Relaxed surfaces of TiSnNi (F-43m)

Miller indices refer to the conventional cell with roughly a = 5.9 Å. A slab's termination, or an adsorbate's site, needn't be the most stable one. Unless it was free, the lattice is the bulk crystal's, which may come from another functional.

A (111) slab (5 Ni, 5 Sn and 5 Ti atoms), relaxed in r2SCAN with the first 7 atoms held:
15
Lattice="4.1756 0 0 -2.0878 3.6161 0 0 0 30.042" pbc="T T F"
Ni 0 0 11.612
Ti 0 2.411 12.464
Sn 0 0 14.169
Ni 0 2.411 15.021
Ti 2.088 1.205 15.873
Sn 0 2.411 17.578
Ni 2.088 1.205 18.43
Sn 0 2.411 7.533
Ni 2.088 1.205 8.23
Ti 0 0 9.029
Sn 2.088 1.205 10.772
Ti 0 0 19.288
Sn 2.088 1.205 20.993
Ni 0 0 21.9
Ti 0 2.411 22.549

A (100) slab (10 Ni, 10 Sn and 10 Ti atoms), relaxed in r2SCAN:
30
Lattice="5.9051 0 0 0 5.9051 0 0 0 29.4628" pbc="T T F"
Ni 1.476 4.429 7.593
Sn 3.073 0.121 8.711
Sn 5.785 2.832 8.711
Ti 2.873 3.032 8.92
Ti 0.079 5.826 8.92
Ni 1.476 1.476 10.32
Ni 4.429 4.429 10.32
Sn 5.899 0.006 11.801
Sn 2.958 2.947 11.801
Ti 0.009 2.962 11.753
Ti 2.943 5.896 11.753
Ni 4.429 1.476 13.252
Ni 1.476 4.429 13.252
Ti 0.002 0 14.731
Sn 2.954 0 14.731
Ti 2.951 2.953 14.731
Sn 5.903 2.953 14.731
Ni 1.476 1.476 16.211
Ni 4.429 4.429 16.211
Ti 2.943 0.009 17.71
Ti 0.009 2.944 17.71
Sn 2.958 2.958 17.662
Sn 5.899 5.899 17.662
Ni 4.429 1.476 19.143
Ni 1.476 4.429 19.143
Ti 0.079 0.079 20.543
Ti 2.873 2.873 20.543
Sn 5.785 3.073 20.752
Sn 3.073 5.784 20.752
Ni 1.476 1.476 21.87

A (110) slab (7 Ni, 7 Sn and 7 Ti atoms), relaxed in r2SCAN:
21
Lattice="4.1756 0 0 0 5.9051 0 0 0 27.2267" pbc="T T F"
Sn 0 3.05 7.175
Ti 0 0.075 7.499
Ni 2.088 1.49 7.503
Ti 2.088 2.905 9.386
Ni 0 4.435 9.42
Sn 2.088 5.853 9.488
Ni 2.088 1.451 11.539
Sn 0 2.938 11.51
Ti 0 5.894 11.538
Ti 2.088 2.924 13.613
Ni 0 4.405 13.613
Sn 2.088 5.875 13.613
Ni 2.088 1.451 15.688
Sn 0 2.938 15.717
Ti 0 5.894 15.689
Sn 2.088 5.853 17.739
Ti 2.088 2.905 17.841
Ni 0 4.435 17.807
Ti 0 0.075 19.728
Ni 2.088 1.49 19.723
Sn 0 3.05 20.052

A (331) slab (10 Ni, 10 Sn and 10 Ti atoms), relaxed in r2SCAN with the first 12 atoms held:
30
Lattice="4.1756 0 0 2.0878 9.1004 0 0 0 27.5699" pbc="T T F"
Sn 4.176 3.832 11.414
Ni 2.088 2.395 11.753
Ti 4.176 0.958 12.092
Sn 2.088 7.185 12.769
Ni 4.176 5.748 13.108
Ti 2.088 4.311 13.446
Sn 2.088 1.437 14.124
Ni 0 0 14.462
Ti 4.176 7.664 14.801
Sn 4.176 4.79 15.478
Ni 2.088 3.353 15.817
Ti 4.176 1.916 16.156
Sn 4.176 2.717 7.474
Ni 2.088 1.385 7.807
Ti 2.088 9.026 8.165
Sn 2.088 6.212 8.572
Ni 4.176 4.757 9.036
Ti 2.088 3.388 9.327
Sn 2.088 0.463 10.114
Ni 2.088 8.13 10.39
Ti 4.176 6.676 10.691
Sn 2.088 8.143 16.847
Ni 4.176 6.721 17.187
Ti 2.088 5.255 17.529
Sn 2.088 2.32 18.146
Ni 4.176 0.944 18.565
Ti 4.176 8.61 18.841
Ni 2.088 4.282 19.717
Sn 4.176 5.847 19.676
Ti 4.176 2.992 19.952

A (210) slab (20 Ni, 20 Sn and 20 Ti atoms), relaxed in r2SCAN:
60
Lattice="5.9051 0 0 0 13.2043 0 0 0 27.9043" pbc="T T F"
Ni 4.244 1.911 7.544
Sn 2.66 13.104 7.786
Sn 5.838 6.642 7.912
Ti 5.722 0.159 8.249
Ti 2.89 6.767 8.219
Ni 1.555 4.754 8.769
Ni 4.392 11.323 8.776
Sn 0.041 2.786 9.234
Sn 2.927 9.309 9.229
Ti 2.974 2.571 9.385
Ti 5.898 9.173 9.388
Ni 1.436 0.692 10.008
Ni 4.432 7.3 10.033
Ti 0.09 5.306 10.617
Ti 3.009 11.911 10.586
Sn 3.057 5.268 10.687
Sn 0.061 11.851 10.677
Ni 4.476 3.279 11.313
Ni 1.507 9.886 11.307
Ti 0.012 1.336 11.953
Sn 2.969 1.311 11.984
Sn 0.035 7.919 11.998
Ti 2.981 7.94 11.976
Ni 1.531 5.948 12.63
Ni 4.466 12.547 12.627
Sn 0.047 3.969 13.282
Ti 2.995 3.956 13.292
Ti 0.033 10.563 13.299
Sn 2.985 10.572 13.282
Ni 1.503 1.977 13.95
Ni 4.456 8.586 13.954
Ti 2.986 0 14.605
Ti 0.042 6.607 14.612
Sn 2.999 6.595 14.623
Sn 0.033 13.196 14.622
Ni 4.484 4.615 15.275
Ni 1.513 11.221 15.277
Ti 0.028 2.623 15.929
Sn 2.988 2.645 15.906
Sn 0.016 9.253 15.921
Ti 2.964 9.228 15.951
Ni 4.46 0.678 16.598
Ni 1.524 7.284 16.592
Sn 0.105 5.296 17.217
Sn 3.014 11.917 17.227
Ti 3.043 5.257 17.287
Ti 0.056 11.857 17.319
Ni 1.479 3.263 17.871
Ni 4.389 9.872 17.896
Ti 2.946 1.39 18.517
Ti 0.022 7.992 18.52
Sn 5.879 1.255 18.675
Sn 2.994 7.778 18.67
Ni 4.508 5.809 19.135
Ni 1.44 12.445 19.129
Ti 5.843 3.796 19.686
Ti 2.769 10.404 19.655
Sn 2.886 3.922 19.992
Sn 5.612 10.664 20.118
Ni 1.291 8.652 20.36
